Relaxed point defects in ZnMgP4 (P21/c)

Each is one defect in a periodic cell, named by the atoms that it adds and removes. Nearby atoms may have rearranged, and its site needn't be the most stable one. Unless it was free, the lattice is the bulk crystal's, which may come from another functional.

Mg in place of one P atom (Mg9P31Zn8, charge +2, atomic moments summing to 0.5 μB), relaxed in r2SCAN:
48
Lattice="7.4956 0 7.6052 1.6482 7.3349 -7.6178 -1.6482 7.3349 7.6178" pbc="T T T"
Zn 1.663 5.439 -4.598
P 1.975 9.367 -4.368
P 2.935 7.422 -4.099
P 3.779 7.61 -2.086
Mg 6.038 6.589 -1.61
Zn 0.811 5.451 -0.945
Zn 0.84 12.874 -0.764
P 0.86 1.771 -0.733
P 0.871 9.078 -0.745
P 2.173 3.509 -0.458
P 2.254 7.383 -0.517
P 2.105 10.887 -0.46
P 6.964 7.253 0.7
Mg 1.984 5.641 1.507
P 2.917 10.742 1.571
P 2.829 3.349 1.664
Mg 3.397 8.307 1.736
Mg 5.173 4.252 2.08
Mg 5.173 11.737 2.119
P 5.407 6.865 2.211
Zn -0.354 5.78 3.028
P 0.093 9.212 3.028
P 1.462 10.912 3.2
P 1.36 7.435 3.407
P 6.165 7.18 4.243
P 6.042 3.675 4.443
P 6.06 11.025 4.441
P 7.403 5.394 4.569
Zn 7.495 9.125 4.648
Mg 2.176 2.823 5.374
P 2.123 7.68 5.46
Mg 2.414 10.244 5.515
Mg 4.333 6.511 5.95
P 4.534 3.934 6.016
P 4.614 11.352 6.056
P 0.616 7.415 7.039
P 5.362 3.67 8.064
P 5.421 11.079 8.068
P 5.275 7.227 8.262
P 6.635 5.465 8.384
Zn 6.665 9.117 8.477
P 6.664 12.862 8.463
Zn 6.776 1.801 8.69
Mg 1.504 8.083 9.399
P 3.771 6.945 9.828
P 4.524 7.237 11.863
P 5.723 5.419 12.324
Zn 5.866 9.172 12.291

Zn in place of one P atom (Mg8P31Zn9, charge +1), loosely relaxed in r2SCAN:
48
Lattice="7.4956 0 7.6052 1.6482 7.3349 -7.6178 -1.6482 7.3349 7.6178" pbc="T T T"
Zn 1.595 5.35 -4.637
Zn 2.001 9.222 -4.438
P 2.952 7.198 -4.208
P 3.738 7.719 -2.239
Mg 5.977 6.644 -1.698
P 0.911 9.144 -0.857
Zn 0.819 12.912 -0.854
P 0.884 1.847 -0.776
Zn 0.824 5.576 -0.835
P 2.267 7.44 -0.636
P 2.129 10.953 -0.466
P 2.136 3.62 -0.413
P 6.905 7.252 0.659
P 2.887 3.317 1.621
P 2.896 10.638 1.563
Mg 3.178 8.082 1.7
Mg 5.147 4.359 2.095
Mg 5.074 11.809 2.08
P 5.386 6.921 2.195
Zn -0.044 5.601 2.938
P 0.051 9.229 2.981
P 1.455 3.862 3.179
P 1.428 10.908 3.165
P 1.302 7.482 3.378
P 6.157 7.178 4.224
P 6.034 3.744 4.447
P 6.045 11.143 4.375
P 7.426 5.422 4.605
Zn 7.244 9.17 4.744
P 2.059 7.777 5.414
Mg 2.316 2.976 5.455
Mg 2.339 10.321 5.505
Mg 4.243 6.6 5.903
P 4.544 4.041 6.014
P 4.576 11.408 5.99
P 0.591 7.451 7.007
P 5.374 11.132 8.008
P 5.324 3.863 8.064
Zn 6.513 1.866 8.181
P 5.191 7.31 8.191
P 6.602 5.643 8.376
Zn 6.652 9.163 8.397
P 6.644 12.892 8.404
Mg 1.462 8.067 9.362
P 3.737 7.012 9.815
P 4.533 7.258 11.847
P 5.798 5.487 12.196
Zn 5.839 9.223 12.229

Zn in place of one P atom (Mg8P31Zn9, charge -1), relaxed in r2SCAN:
48
Lattice="7.4956 0 7.6052 1.6482 7.3349 -7.6178 -1.6482 7.3349 7.6178" pbc="T T T"
Zn 1.708 5.478 -4.609
Zn 1.978 9.329 -4.523
P 3.105 7.312 -4.183
P 3.813 7.686 -2.14
Mg 6 6.592 -1.683
P 0.868 9.114 -0.983
Zn 0.817 5.545 -0.85
Zn 0.816 12.875 -0.858
P 0.78 1.796 -0.659
P 2.237 7.433 -0.651
P 2.115 10.898 -0.502
P 2.087 3.557 -0.424
P 6.871 7.232 0.629
P 3.005 3.295 1.536
P 2.892 10.587 1.538
Mg 3.131 8.017 1.693
Mg 5.197 4.323 2.083
Mg 5.085 11.767 2.081
P 5.357 6.858 2.165
Zn 0.042 5.439 2.959
P 0.036 9.226 2.999
P 1.431 10.907 3.146
P 1.726 3.849 3.229
P 1.266 7.459 3.4
P 6.11 7.169 4.206
Zn 7.371 9.156 4.347
P 6.047 3.722 4.443
P 5.995 11.08 4.403
P 7.424 5.434 4.578
P 2.026 7.774 5.439
Mg 2.373 2.905 5.468
Mg 2.308 10.319 5.505
Mg 4.231 6.59 5.893
P 4.556 4.052 6.018
P 4.562 11.378 6.039
P 0.56 7.433 7.034
P 5.428 11.104 8.037
P 5.332 3.809 8.052
P 5.256 7.26 8.194
P 6.633 5.56 8.401
Zn 6.716 9.127 8.366
P 6.659 12.903 8.425
Zn 6.474 1.843 8.643
Mg 1.52 8.064 9.361
P 3.781 6.978 9.796
P 4.563 7.203 11.839
P 5.793 5.399 12.179
Zn 5.844 9.186 12.306

Zn in place of one P atom (Mg8P31Zn9, charge -3), loosely relaxed in r2SCAN:
48
Lattice="7.4956 0 7.6052 1.6482 7.3349 -7.6178 -1.6482 7.3349 7.6178" pbc="T T T"
Zn 1.627 5.465 -4.567
P 1.849 9.256 -4.466
P 2.973 7.387 -4.195
P 3.759 7.731 -2.158
Mg 5.965 6.607 -1.634
P 0.817 1.767 -0.808
Zn 0.754 5.52 -0.79
P 0.808 9.073 -0.784
Zn 0.8 12.877 -0.836
P 2.111 3.542 -0.642
P 2.233 7.394 -0.625
P 2.066 10.872 -0.458
P 6.935 7.291 0.633
P 3.229 3.194 1.208
P 2.896 10.609 1.567
Mg 3.154 8.028 1.689
Mg 5.183 4.434 2.032
Mg 5.142 11.709 2.106
P 5.409 6.963 2.195
Zn 1.665 3.78 2.803
Zn 0.06 5.479 3.093
P 0.043 9.271 3.051
P 1.44 10.954 3.171
P 1.28 7.477 3.385
P 5.988 3.73 4.349
P 6.133 7.193 4.294
P 6.068 11.07 4.402
P 7.379 5.407 4.623
Zn 7.496 9.153 4.589
Mg 2.197 3.01 5.358
P 2.096 7.745 5.408
Mg 2.409 10.285 5.485
Mg 4.253 6.47 5.922
P 4.53 3.934 6.031
P 4.623 11.396 6.04
P 0.582 7.411 6.968
P 5.44 11.148 8.096
P 5.392 3.77 8.166
P 5.187 7.246 8.214
P 6.622 5.573 8.516
Zn 6.628 9.12 8.489
P 6.673 12.931 8.461
Zn 6.733 1.844 8.6
Mg 1.504 8.062 9.298
P 3.706 6.91 9.822
P 4.482 7.195 11.872
P 5.774 5.445 12.217
Zn 5.767 9.197 12.234

Zn in place of one P atom (Mg8P31Zn9, charge -2, atomic moments summing to 0.3 μB), loosely relaxed in r2SCAN:
48
Lattice="7.4956 0 7.6052 1.6482 7.3349 -7.6178 -1.6482 7.3349 7.6178" pbc="T T T"
Zn 1.639 5.464 -4.575
P 1.85 9.266 -4.453
P 2.965 7.386 -4.204
P 3.751 7.718 -2.172
Mg 5.971 6.628 -1.638
P 0.832 1.765 -0.785
Zn 0.78 5.518 -0.797
P 0.813 9.069 -0.771
Zn 0.806 12.878 -0.84
P 2.119 3.54 -0.621
P 2.24 7.394 -0.619
P 2.061 10.874 -0.463
P 6.93 7.297 0.663
P 3.25 3.166 1.215
P 2.894 10.618 1.558
Mg 3.147 8.038 1.697
Mg 5.194 4.406 2.053
Mg 5.149 11.686 2.108
P 5.397 6.946 2.203
Zn 1.65 3.784 2.756
Zn 0.053 5.481 3.077
P 0.042 9.279 3.056
P 1.446 10.955 3.176
P 1.267 7.477 3.376
P 6.145 7.203 4.268
P 5.986 3.728 4.412
P 6.066 11.068 4.436
P 7.386 5.414 4.622
Zn 7.501 9.157 4.604
Mg 2.16 2.986 5.34
P 2.084 7.738 5.397
Mg 2.399 10.273 5.485
Mg 4.255 6.52 5.917
P 4.498 3.965 6.034
P 4.605 11.401 6.045
P 0.587 7.403 6.966
P 5.39 3.771 8.103
P 5.443 11.144 8.071
P 5.179 7.252 8.231
P 6.621 5.578 8.484
Zn 6.632 9.119 8.496
P 6.671 12.931 8.45
Zn 6.736 1.852 8.603
Mg 1.502 8.039 9.295
P 3.707 6.897 9.828
P 4.495 7.206 11.859
P 5.777 5.449 12.216
Zn 5.785 9.198 12.261

P in place of one Mg atom (Mg7P33Zn8, charge +1), loosely relaxed in r2SCAN:
48
Lattice="7.4956 0 7.6052 1.6482 7.3349 -7.6178 -1.6482 7.3349 7.6178" pbc="T T T"
Zn 1.637 5.413 -4.7
P 1.564 9.302 -4.645
P 2.826 7.55 -4.465
P 3.826 7.769 -2.43
Mg 6.032 6.604 -1.791
Zn 0.856 5.597 -0.868
P 0.691 1.886 -0.826
P 2.363 7.436 -0.788
P 0.945 9.114 -0.829
Zn 0.829 12.786 -0.763
P 2.067 3.528 -0.468
P 2.2 10.9 -0.416
P 6.821 7.205 0.6
P 2.787 3.02 1.559
P 2.986 10.591 1.612
Mg 3.191 8.03 1.696
Mg 5.151 4.195 2.079
Mg 5.16 11.857 2.112
P 5.355 6.81 2.182
Zn 0.067 5.502 2.979
P 0.115 9.236 3.04
P 1.402 3.533 3.198
P 1.493 10.943 3.182
P 1.343 7.471 3.555
P 6.149 7.184 4.204
P 6.069 3.741 4.419
P 6.085 11.089 4.417
P 7.455 5.445 4.568
Zn 7.41 9.168 4.66
Mg 2.404 2.962 5.513
Mg 2.369 10.314 5.514
P 2.057 7.785 5.631
P 4.6 4.104 6.001
Mg 4.337 6.663 5.998
P 4.606 11.37 6.008
P 0.359 7.54 7.126
P 5.353 3.838 8.038
P 5.397 11.04 8.023
P 5.354 7.254 8.274
Zn 6.488 1.825 8.415
P 6.717 5.555 8.396
Zn 6.772 9.099 8.445
P 6.584 12.859 8.388
P 1.194 8.083 9.203
P 3.904 7.03 9.885
P 4.703 7.174 11.88
Zn 5.837 9.204 12.172
P 5.923 5.376 12.256

P in place of one Mg atom (Mg7P33Zn8, charge -1), loosely relaxed in r2SCAN:
48
Lattice="7.4956 0 7.6052 1.6482 7.3349 -7.6178 -1.6482 7.3349 7.6178" pbc="T T T"
Zn 1.661 5.473 -4.686
P 1.475 9.368 -4.57
P 2.732 7.628 -4.247
P 3.686 7.769 -2.24
Mg 5.977 6.7 -1.817
P 0.894 1.695 -0.779
Zn 0.931 5.483 -0.807
P 0.905 9.131 -0.774
Zn 0.91 12.915 -0.798
P 2.275 7.428 -0.57
P 2.166 3.427 -0.392
P 2.169 10.917 -0.425
P 6.862 7.218 0.598
P 2.986 10.67 1.602
P 2.796 2.935 1.737
Mg 3.273 8.117 1.676
P 2.67 0.697 1.949
Mg 5.128 4.187 2.117
Mg 5.178 11.891 2.077
P 5.399 6.822 2.199
Zn 0.002 5.518 2.925
P 0.075 9.275 2.947
P 1.324 7.48 3.171
P 1.483 10.958 3.178
P 1.342 3.573 3.259
P 6.19 7.172 4.227
P 6.135 3.713 4.432
P 6.042 11.134 4.428
P 7.501 5.432 4.604
Zn 7.371 9.216 4.721
P 2.051 7.669 5.267
Mg 2.366 2.944 5.527
Mg 2.368 10.178 5.496
Mg 4.276 6.635 5.9
P 4.605 4.055 5.965
P 4.531 11.463 5.983
P 0.759 7.444 7.075
P 5.355 3.762 8.003
P 5.343 11.102 7.991
P 5.378 7.215 8.166
P 6.696 5.481 8.347
Zn 6.628 1.785 8.408
Zn 6.672 9.156 8.394
P 6.62 12.872 8.367
P 3.87 7.074 9.728
P 4.628 7.241 11.781
P 5.856 5.458 12.231
Zn 5.939 9.168 12.25

P in place of one Mg atom (Mg7P33Zn8, charge -3), loosely relaxed in r2SCAN:
48
Lattice="7.4956 0 7.6052 1.6482 7.3349 -7.6178 -1.6482 7.3349 7.6178" pbc="T T T"
P 1.713 9.208 -4.589
Zn 1.66 5.493 -4.546
P 3.013 7.443 -4.295
P 3.712 7.706 -2.24
Mg 5.966 6.652 -1.711
P 0.864 1.827 -0.813
P 0.886 9.131 -0.767
Zn 0.825 5.496 -0.744
Zn 0.894 12.856 -0.728
P 2.25 7.41 -0.614
P 2.164 3.55 -0.384
P 2.178 10.892 -0.349
P 6.875 7.233 0.669
P 2.912 3.091 1.647
Mg 3.194 8.063 1.663
P 2.94 10.622 1.701
Mg 5.054 4.321 2.115
Mg 5.108 11.925 2.138
P 5.382 6.903 2.263
P 1.092 7.445 2.942
P -0.042 9.333 2.936
Zn -0.059 5.369 3.014
P 1.456 3.603 3.205
P 1.446 10.903 3.305
P 6.111 7.227 4.329
P 6.07 11.101 4.445
P 6.008 3.778 4.466
Zn 7.497 9.195 4.632
P 7.4 5.465 4.676
P 1.975 7.554 4.922
Mg 2.337 2.919 5.495
Mg 2.419 9.913 5.771
P 4.506 4.11 6.032
P 4.532 11.412 5.99
Mg 4.069 6.728 6.145
P 0.65 7.444 6.692
P 2.389 7.968 7.748
P 5.318 11.129 8.023
P 5.278 3.739 8.063
P 5.325 7.208 8.351
Zn 6.606 9.178 8.388
Zn 6.664 1.798 8.461
P 6.596 5.451 8.472
P 6.618 12.872 8.459
P 3.726 7.11 9.915
P 4.623 7.207 11.961
P 5.857 5.418 12.335
Zn 5.819 9.229 12.256

P in place of one Mg atom (Mg7P33Zn8, charge -2, atomic moments summing to 0.5 μB), loosely relaxed in r2SCAN:
48
Lattice="7.4956 0 7.6052 1.6482 7.3349 -7.6178 -1.6482 7.3349 7.6178" pbc="T T T"
P 1.717 9.187 -4.579
Zn 1.653 5.491 -4.543
P 3.012 7.423 -4.26
P 3.696 7.695 -2.206
Mg 5.95 6.646 -1.705
P 0.834 1.837 -0.815
Zn 0.816 5.514 -0.756
P 0.864 9.129 -0.776
Zn 0.877 12.866 -0.731
P 2.229 7.417 -0.596
P 2.142 3.554 -0.418
P 2.156 10.891 -0.381
P 6.875 7.224 0.657
P 2.922 3.022 1.583
Mg 3.184 8.057 1.683
P 2.921 10.617 1.668
Mg 5.062 4.293 2.099
Mg 5.108 11.853 2.13
P 5.378 6.886 2.239
Zn -0.037 5.366 3.031
P -0.023 9.296 2.976
P 1.148 7.434 3.105
P 1.462 3.561 3.186
P 1.439 10.908 3.271
P 6.112 7.226 4.298
P 5.996 3.779 4.468
P 6.076 11.115 4.457
Zn 7.488 9.198 4.627
P 7.393 5.462 4.668
P 2.021 7.62 5.083
Mg 2.333 2.906 5.495
Mg 2.397 10.07 5.68
P 4.508 4.084 6.049
P 4.554 11.413 6.006
Mg 4.157 6.692 6.094
P 0.631 7.483 6.799
P 2.439 8.095 7.801
P 5.344 11.119 8.036
P 5.301 3.73 8.073
P 5.354 7.202 8.291
Zn 6.634 9.168 8.417
Zn 6.66 1.784 8.48
P 6.615 5.449 8.478
P 6.625 12.873 8.468
P 3.701 7.059 9.772
P 4.543 7.235 11.892
Zn 5.785 9.222 12.243
P 5.817 5.48 12.309

P in place of one Zn atom (Mg8P33Zn7, charge +1), loosely relaxed in r2SCAN:
48
Lattice="7.4956 0 7.6052 1.6482 7.3349 -7.6178 -1.6482 7.3349 7.6178" pbc="T T T"
Zn 1.657 5.427 -4.611
P 1.687 9.261 -4.613
P 2.967 7.489 -4.273
P 3.772 7.811 -2.254
Mg 5.929 6.591 -1.686
Zn 0.962 5.551 -0.933
P 0.886 1.785 -0.788
P 0.888 9.126 -0.798
P 2.3 7.448 -0.679
Zn 0.865 12.892 -0.644
P 2.174 3.553 -0.482
P 2.142 10.902 -0.407
P 6.891 7.264 0.621
P 2.947 3.355 1.566
P 2.939 10.545 1.614
Mg 3.168 7.973 1.655
Mg 5.19 4.413 2.117
Mg 5.177 11.728 2.119
P 5.42 6.958 2.217
P -0.248 5.318 2.922
P -0.061 9.156 2.974
P 1.47 3.636 3.138
P 1.412 10.79 3.173
P 1.127 7.256 3.288
P 6.209 7.262 4.241
P 6.075 3.771 4.452
P 6.116 11.151 4.462
P 7.449 5.463 4.594
Zn 7.507 9.248 4.649
P 1.994 7.519 5.313
Mg 2.368 3.016 5.539
Mg 2.372 10.13 5.461
Mg 4.324 6.576 5.871
P 4.558 11.363 5.989
P 4.612 4.054 6.05
P 0.625 7.432 7.023
P 5.356 11.105 8.028
P 5.448 3.825 8.065
P 6.679 5.696 8.205
P 5.228 7.292 8.169
Zn 6.674 1.815 8.437
Zn 6.651 9.155 8.381
P 6.596 12.878 8.461
Mg 1.593 8.097 9.336
P 3.799 6.943 9.821
P 4.474 7.292 11.899
Zn 5.816 9.223 12.287
P 5.712 5.611 12.456

P in place of one Zn atom (Mg8P33Zn7, charge +3), relaxed in r2SCAN:
48
Lattice="7.4956 0 7.6052 1.6482 7.3349 -7.6178 -1.6482 7.3349 7.6178" pbc="T T T"
Zn 1.643 5.47 -4.634
P 1.619 9.227 -4.625
P 2.967 7.516 -4.26
P 3.76 7.798 -2.238
Mg 5.957 6.621 -1.717
Zn 0.945 5.536 -0.851
P 0.878 1.774 -0.784
P 0.881 9.097 -0.804
Zn 0.898 12.855 -0.754
P 2.301 7.436 -0.644
P 2.15 3.546 -0.461
P 2.123 10.876 -0.415
P 6.892 7.229 0.603
P 2.869 3.468 1.603
Mg 3.258 8.019 1.635
P 2.906 10.564 1.602
Mg 5.198 4.39 2.123
Mg 5.082 11.724 2.096
P 5.442 6.918 2.209
P -0.05 5.474 2.996
P -0.037 9.231 2.998
P 1.354 3.638 3.167
P 1.424 10.854 3.182
P 1.248 7.417 3.363
P 6.198 7.232 4.236
P 6.109 11.04 4.369
P 6.065 3.758 4.488
P 7.446 5.457 4.633
Zn 7.492 9.169 4.658
P 2.046 7.592 5.393
Mg 2.4 10.226 5.473
Mg 2.382 3.005 5.609
Mg 4.361 6.617 5.918
P 4.638 11.394 5.954
P 4.634 4.088 6.107
P 0.614 7.429 7.035
P 5.378 11.083 8.001
P 5.385 3.719 8.132
P 5.287 7.252 8.287
Zn 6.667 1.747 8.413
P 6.663 5.547 8.438
Zn 6.684 9.148 8.401
P 6.627 12.862 8.389
Mg 1.552 8.167 9.341
P 3.758 6.941 9.814
P 4.587 7.247 11.818
P 5.816 5.468 12.225
Zn 5.835 9.238 12.288

P in place of one Zn atom (Mg8P33Zn7, charge -1), relaxed in r2SCAN:
48
Lattice="7.4956 0 7.6052 1.6482 7.3349 -7.6178 -1.6482 7.3349 7.6178" pbc="T T T"
P 1.555 9.161 -4.665
Zn 1.698 5.457 -4.641
P 2.953 7.492 -4.259
P 3.757 7.839 -2.241
Mg 5.96 6.599 -1.726
Zn 0.932 5.568 -0.955
P 0.903 1.792 -0.783
P 0.908 9.157 -0.775
Zn 0.906 12.925 -0.66
P 2.304 7.463 -0.624
P 2.131 3.59 -0.424
P 2.176 10.937 -0.364
P 6.893 7.213 0.581
P 3.023 10.653 1.645
P 2.728 3.468 1.68
Mg 3.199 8.085 1.778
Mg 5.093 4.434 2.08
Mg 5.365 11.703 2.13
P 5.43 6.962 2.188
P 1.031 3.707 3.101
P 0.193 9.151 3.053
P 1.494 10.94 3.196
P 1.485 7.419 3.539
P 6.209 7.191 4.227
P 6.126 3.692 4.293
P 7.476 5.417 4.539
P 6.039 11.095 4.547
Zn 7.456 9.199 4.667
Mg 2.181 3.081 5.38
P 2.213 7.837 5.541
Mg 2.366 10.332 5.545
P 4.514 3.958 5.738
Mg 4.349 6.541 5.882
P 4.551 11.376 6.122
P 0.682 7.474 7.098
P 5.274 3.736 7.789
P 6.566 5.472 8.05
P 5.374 11.072 8.127
P 5.297 7.224 8.156
Zn 6.599 1.803 8.339
Zn 6.742 9.088 8.497
P 6.629 12.873 8.454
Mg 1.614 8.146 9.404
P 3.878 6.921 9.849
P 6.811 5.133 10.306
P 4.611 7.188 11.947
Zn 5.939 9.163 12.232
P 5.776 5.42 12.448

P in place of one Zn atom (Mg8P33Zn7, charge -3), loosely relaxed in r2SCAN:
48
Lattice="7.4956 0 7.6052 1.6482 7.3349 -7.6178 -1.6482 7.3349 7.6178" pbc="T T T"
P 1.561 9.141 -4.657
Zn 1.743 5.477 -4.627
P 3.006 7.517 -4.315
P 3.738 7.819 -2.225
Mg 5.939 6.611 -1.708
Zn 0.934 5.558 -0.964
P 0.902 1.812 -0.829
P 0.907 9.159 -0.787
Zn 0.913 12.916 -0.671
P 2.164 3.584 -0.567
P 2.281 7.464 -0.572
P 2.186 10.934 -0.426
P 6.911 7.199 0.593
P 2.692 3.502 1.61
P 3.008 10.672 1.635
Mg 3.2 8.125 1.765
Mg 5.04 4.369 2.049
Mg 5.346 11.698 2.127
P 5.414 6.929 2.173
P 0.221 9.141 3.048
P 0.944 3.698 3.271
P 1.508 10.93 3.251
P 1.52 7.422 3.516
P 6.158 7.205 4.215
P 6.149 3.726 4.286
P 7.473 5.472 4.526
P 6.036 11.118 4.551
Zn 7.466 9.214 4.653
Mg 2.203 3.033 5.39
Mg 2.398 10.273 5.544
P 2.205 7.797 5.564
P 4.534 3.959 5.742
Mg 4.347 6.532 5.902
P 4.548 11.385 6.132
P 0.646 7.484 7.123
P 5.282 3.708 7.804
P 6.61 5.42 8.106
P 5.37 11.057 8.143
P 5.334 7.183 8.162
Zn 6.651 1.78 8.346
Zn 6.761 9.069 8.497
P 6.646 12.848 8.465
Mg 1.634 8.29 9.354
P 3.858 6.92 9.837
P 6.78 5.106 10.416
P 4.547 7.23 11.927
Zn 5.952 9.184 12.197
P 5.727 5.476 12.461

P in place of one Zn atom (Mg8P33Zn7, charge +2, atomic moments summing to 0.5 μB), relaxed in r2SCAN:
48
Lattice="7.4956 0 7.6052 1.6482 7.3349 -7.6178 -1.6482 7.3349 7.6178" pbc="T T T"
Zn 1.657 5.441 -4.61
P 1.683 9.254 -4.615
P 2.972 7.493 -4.261
P 3.765 7.799 -2.238
Mg 5.938 6.608 -1.688
Zn 0.95 5.547 -0.873
P 0.888 1.78 -0.786
P 0.883 9.113 -0.801
P 2.299 7.444 -0.653
Zn 0.876 12.87 -0.704
P 2.169 3.551 -0.477
P 2.135 10.89 -0.419
P 6.902 7.253 0.622
P 2.939 3.378 1.567
P 2.916 10.556 1.605
Mg 3.215 7.997 1.653
Mg 5.2 4.4 2.126
Mg 5.124 11.716 2.11
P 5.435 6.938 2.218
P -0.121 5.389 2.971
P -0.047 9.186 2.982
P 1.469 3.624 3.154
P 1.42 10.814 3.184
P 1.19 7.33 3.331
P 6.214 7.254 4.241
P 6.112 11.104 4.419
P 6.074 3.769 4.476
P 7.453 5.464 4.626
Zn 7.511 9.22 4.646
P 2.03 7.556 5.355
Mg 2.392 10.176 5.47
Mg 2.388 3.002 5.578
Mg 4.35 6.602 5.9
P 4.599 11.38 5.981
P 4.629 4.074 6.087
P 0.619 7.425 7.021
P 5.368 11.101 8.023
P 5.421 3.772 8.108
P 5.254 7.272 8.241
P 6.671 5.622 8.337
Zn 6.686 1.785 8.434
Zn 6.662 9.155 8.387
P 6.619 12.873 8.433
Mg 1.571 8.114 9.334
P 3.77 6.933 9.822
P 4.511 7.287 11.862
P 5.743 5.558 12.348
Zn 5.83 9.234 12.287

One interstitial Mg atom (Mg17P64Zn16, charge +2), relaxed in r2SCAN:
97
Lattice="7.4956 -7.3349 7.6052 7.4956 7.3349 7.6052 -10.7919 -7.3349 7.6303" pbc="T T T"
Zn -0.016 -1.86 2.987
P 1.294 0.122 3.371
P -3.06 -3.581 4.415
P -1.695 -1.873 4.614
P 2.071 0.4 5.406
Mg 2.356 -4.383 5.519
Mg 4.295 -0.708 5.903
P -4.54 -3.297 6.009
P 4.58 -3.263 6.009
P 4.584 4.05 6.015
P -0.771 -5.554 6.796
Zn -0.82 -1.801 6.787
P 0.586 0.089 6.988
P 0.479 -3.776 7.178
P -3.744 -3.581 8.033
P 5.371 -3.562 8.031
P 5.356 3.782 8.049
P -3.883 -7.411 8.224
P 5.245 -7.424 8.237
P 5.252 -0.079 8.236
Zn -2.447 -5.547 8.443
Zn 6.65 -5.541 8.427
P -2.513 -1.792 8.421
P 6.634 -1.784 8.408
Zn 6.642 1.822 8.429
P 6.627 5.548 8.41
P 1.259 -4.074 9.208
Mg -7.622 -6.679 9.322
Mg 1.533 -6.625 9.312
Mg 1.527 0.711 9.312
Mg -5.548 -3.006 9.746
Mg 3.47 -2.954 9.711
Mg 3.467 4.39 9.715
P -5.37 -7.686 9.809
P 3.753 -7.728 9.813
P 3.761 -0.399 9.808
Zn -1.627 -9.206 10.573
P -1.596 -5.466 10.631
P 7.507 -5.458 10.607
Zn -1.64 -1.875 10.599
P 7.553 1.884 10.582
Zn 7.357 -1.886 10.685
P -0.221 -3.762 10.798
P 8.896 -3.768 10.821
P 8.909 3.595 10.798
P 8.823 0.109 10.946
P -0.343 -7.239 11.021
P -0.354 0.103 10.991
P 4.537 -7.44 11.84
P 4.51 -0.087 11.847
P -4.624 -7.423 11.852
P -4.753 -10.93 12.037
P 4.385 -3.59 12.042
P -3.38 -9.217 12.142
P -4.705 -3.597 12.084
P -3.347 -1.874 12.217
Zn 5.845 1.865 12.231
Zn -3.287 -5.481 12.253
Zn 5.816 -5.467 12.254
P 5.73 -1.873 12.279
P 0.419 0.397 13.023
P 9.609 0.375 12.99
Mg 0.748 -11.736 13.082
P 0.454 -6.965 13.051
Mg 0.709 -4.388 13.116
Mg 9.86 -4.398 13.17
Mg 2.686 -8.082 13.517
Mg 2.636 -0.714 13.526
Mg 11.822 -0.737 13.526
P 2.914 -3.269 13.635
Zn -2.552 -9.136 14.262
P -2.463 -12.886 14.421
P 6.699 -5.55 14.417
Zn -2.499 -1.789 14.394
Zn 6.682 -1.802 14.42
P -2.441 -5.544 14.457
P -1.047 -7.242 14.643
P -1.072 0.101 14.603
P 8.105 0.083 14.564
P -1.179 -11.122 14.756
P -1.185 -3.761 14.776
P 7.959 -3.779 14.795
P 3.713 -3.562 15.657
P 3.591 -7.439 15.84
Zn 5.007 -5.543 16.047
P 4.975 -1.785 16.022
Mg -1.345 -8.989 16.654
P -0.38 -11.371 16.829
P 8.751 -4.068 16.821
P -0.406 -3.901 16.819
Mg 0.046 -6.341 16.963
Mg 1.859 -2.894 17.318
P 2.087 -7.756 17.418
P 5.879 -5.463 18.222
P 7.26 -3.763 18.398
P 2.869 -7.453 19.458
Zn 4.178 -5.476 19.83
